Relaxed structures: AgCu2I4

One point defect at a time was put into AgCu2I4: Cu vacancy (site 2 of 2); Ag-on-Cu antisite (site 2 of 2); Cu-on-Ag antisite. The perfect cell has 35 atoms. Its lattice was held, and the atoms relaxed.

AgCu2I4 (I-4), relaxed in r2SCAN+rVV10:
{"group": "I-4", "cell": {"a": 6.086, "c": 11.791}, "sites": [["Ag", "2a", 0, 0, 0], ["Cu", "2b", 0, 0, 0.5], ["Cu", "2c", 0, 0.5, 0.25], ["I", "8g", 0.2308, 0.2382, 0.6343]]}

A neutral Cu vacancy (site 2 of 2) in AgCu2I4 (I-4), 35-atom cell, relaxed in r2SCAN:
{"group": "I-4", "cell": {"a": 13.831, "c": 11.898}, "sites": [["Ag", "2c", 0, 0.5, 0.25], ["Ag", "8g", 0.102, 0.1934, 0.751], ["Cu", "2d", 0, 0.5, 0.75], ["Cu", "8g", 0.0956, 0.2019, 0.2506], ["Cu", "8g", 0.1006, 0.6982, 0.5002], ["I", "8g", 0.0374, 0.8489, 0.1179], ["I", "8g", 0.0482, 0.358, 0.8793], ["I", "8g", 0.0535, 0.3423, 0.3857], ["I", "8g", 0.0615, 0.8505, 0.6183], ["I", "8g", 0.2388, 0.2493, 0.1196]]}

A neutral Cu vacancy (site 2 of 2) in AgCu2I4 (I-4), 35-atom cell, relaxed in PBEsol:
{"group": "I-4", "cell": {"a": 13.501, "c": 11.738}, "sites": [["Ag", "2c", 0, 0.5, 0.25], ["Ag", "8g", 0.1022, 0.1941, 0.7518], ["Cu", "2d", 0, 0.5, 0.75], ["Cu", "8g", 0.0958, 0.2012, 0.25], ["Cu", "8g", 0.1001, 0.6984, 0.5], ["I", "8g", 0.0382, 0.8495, 0.1143], ["I", "8g", 0.0456, 0.3567, 0.8815], ["I", "8g", 0.0561, 0.3433, 0.386], ["I", "8g", 0.0593, 0.8529, 0.6171], ["I", "8g", 0.2408, 0.2469, 0.1182]]}

A neutral Cu vacancy (site 2 of 2) in AgCu2I4 (I-4), 35-atom cell, relaxed in r2SCAN+rVV10:
{"group": "I-4", "cell": {"a": 13.608, "c": 11.791}, "sites": [["Ag", "2c", 0, 0.5, 0.25], ["Ag", "8g", 0.1023, 0.1929, 0.7519], ["Cu", "2d", 0, 0.5, 0.75], ["Cu", "8g", 0.0953, 0.2015, 0.2499], ["Cu", "8g", 0.1004, 0.6986, 0.5001], ["I", "8g", 0.0379, 0.8475, 0.113], ["I", "8g", 0.0454, 0.3568, 0.8815], ["I", "8g", 0.0565, 0.343, 0.3872], ["I", "8g", 0.0599, 0.854, 0.6164], ["I", "8g", 0.2405, 0.2461, 0.1177]]}

A neutral Ag-on-Cu antisite (site 2 of 2) in AgCu2I4 (I-4), 35-atom cell, relaxed in r2SCAN:
{"group": "I-4", "cell": {"a": 13.831, "c": 11.898}, "sites": [["Ag", "2a", 0, 0, 0], ["Ag", "2c", 0, 0.5, 0.25], ["Ag", "8g", 0.0998, 0.2001, 0.7452], ["Cu", "2d", 0, 0.5, 0.75], ["Cu", "8g", 0.0993, 0.2042, 0.2535], ["Cu", "8g", 0.1012, 0.6991, 0.5012], ["I", "8g", 0.0449, 0.8345, 0.1253], ["I", "8g", 0.0479, 0.3586, 0.8796], ["I", "8g", 0.0523, 0.3434, 0.3873], ["I", "8g", 0.0618, 0.8525, 0.6173], ["I", "8g", 0.2378, 0.2468, 0.1169]]}

A neutral Ag-on-Cu antisite (site 2 of 2) in AgCu2I4 (I-4), 35-atom cell, relaxed in PBEsol:
{"group": "I-4", "cell": {"a": 13.501, "c": 11.738}, "sites": [["Ag", "2a", 0, 0, 0], ["Ag", "2c", 0, 0.5, 0.25], ["Ag", "8g", 0.1, 0.2003, 0.746], ["Cu", "2d", 0, 0.5, 0.75], ["Cu", "8g", 0.0996, 0.2037, 0.2531], ["Cu", "8g", 0.1012, 0.6994, 0.5011], ["I", "8g", 0.0453, 0.3572, 0.8817], ["I", "8g", 0.0462, 0.8324, 0.123], ["I", "8g", 0.0546, 0.3445, 0.3881], ["I", "8g", 0.0598, 0.855, 0.616], ["I", "8g", 0.2398, 0.2441, 0.1153]]}

A neutral Ag-on-Cu antisite (site 2 of 2) in AgCu2I4 (I-4), 35-atom cell, relaxed in r2SCAN+rVV10:
{"group": "I-4", "cell": {"a": 13.608, "c": 11.791}, "sites": [["Ag", "2a", 0, 0, 0], ["Ag", "2c", 0, 0.5, 0.25], ["Ag", "8g", 0.0994, 0.1997, 0.745], ["Cu", "2d", 0, 0.5, 0.75], ["Cu", "8g", 0.0993, 0.2043, 0.2533], ["Cu", "8g", 0.1021, 0.6995, 0.5013], ["I", "8g", 0.0449, 0.3571, 0.8816], ["I", "8g", 0.0462, 0.8312, 0.1229], ["I", "8g", 0.0544, 0.3443, 0.3894], ["I", "8g", 0.0608, 0.8561, 0.6149], ["I", "8g", 0.2394, 0.243, 0.1151]]}

A neutral Cu-on-Ag antisite in AgCu2I4 (I-4), 35-atom cell, relaxed in r2SCAN:
{"group": "I-4", "cell": {"a": 13.831, "c": 11.898}, "sites": [["Ag", "8g", 0.0969, 0.1992, 0.2476], ["Cu", "2b", 0, 0, 0.5], ["Cu", "2c", 0, 0.5, 0.25], ["Cu", "2d", 0, 0.5, 0.75], ["Cu", "8g", 0.1004, 0.203, 0.751], ["Cu", "8g", 0.1018, 0.6967, 0.9979], ["I", "8g", 0.0399, 0.849, 0.62], ["I", "8g", 0.0449, 0.3499, 0.8718], ["I", "8g", 0.046, 0.3587, 0.3818], ["I", "8g", 0.064, 0.8504, 0.1146], ["I", "8g", 0.2415, 0.2464, 0.6183]]}

A neutral Cu-on-Ag antisite in AgCu2I4 (I-4), 35-atom cell, relaxed in PBEsol:
{"group": "I-4", "cell": {"a": 13.501, "c": 11.738}, "sites": [["Ag", "8g", 0.0976, 0.6994, 0.4981], ["Cu", "2a", 0, 0, 0], ["Cu", "2b", 0, 0, 0.5], ["Cu", "2d", 0, 0.5, 0.75], ["Cu", "8g", 0.1006, 0.7025, 0.0009], ["Cu", "8g", 0.1014, 0.197, 0.2479], ["I", "8g", 0.0414, 0.3463, 0.8682], ["I", "8g", 0.0436, 0.8573, 0.6335], ["I", "8g", 0.0478, 0.8506, 0.1236], ["I", "8g", 0.0618, 0.3529, 0.3637], ["I", "8g", 0.243, 0.7439, 0.8665]]}

A neutral Cu-on-Ag antisite in AgCu2I4 (I-4), 35-atom cell, relaxed in r2SCAN+rVV10:
{"group": "I-4", "cell": {"a": 13.608, "c": 11.791}, "sites": [["Ag", "8g", 0.0971, 0.6991, 0.4978], ["Cu", "2a", 0, 0, 0], ["Cu", "2b", 0, 0, 0.5], ["Cu", "2d", 0, 0.5, 0.75], ["Cu", "8g", 0.101, 0.7028, 0.0005], ["Cu", "8g", 0.1014, 0.1971, 0.2479], ["I", "8g", 0.0411, 0.3456, 0.8676], ["I", "8g", 0.0432, 0.8576, 0.634], ["I", "8g", 0.0484, 0.8507, 0.1238], ["I", "8g", 0.0626, 0.3538, 0.3628], ["I", "8g", 0.243, 0.2568, 0.6346]]}
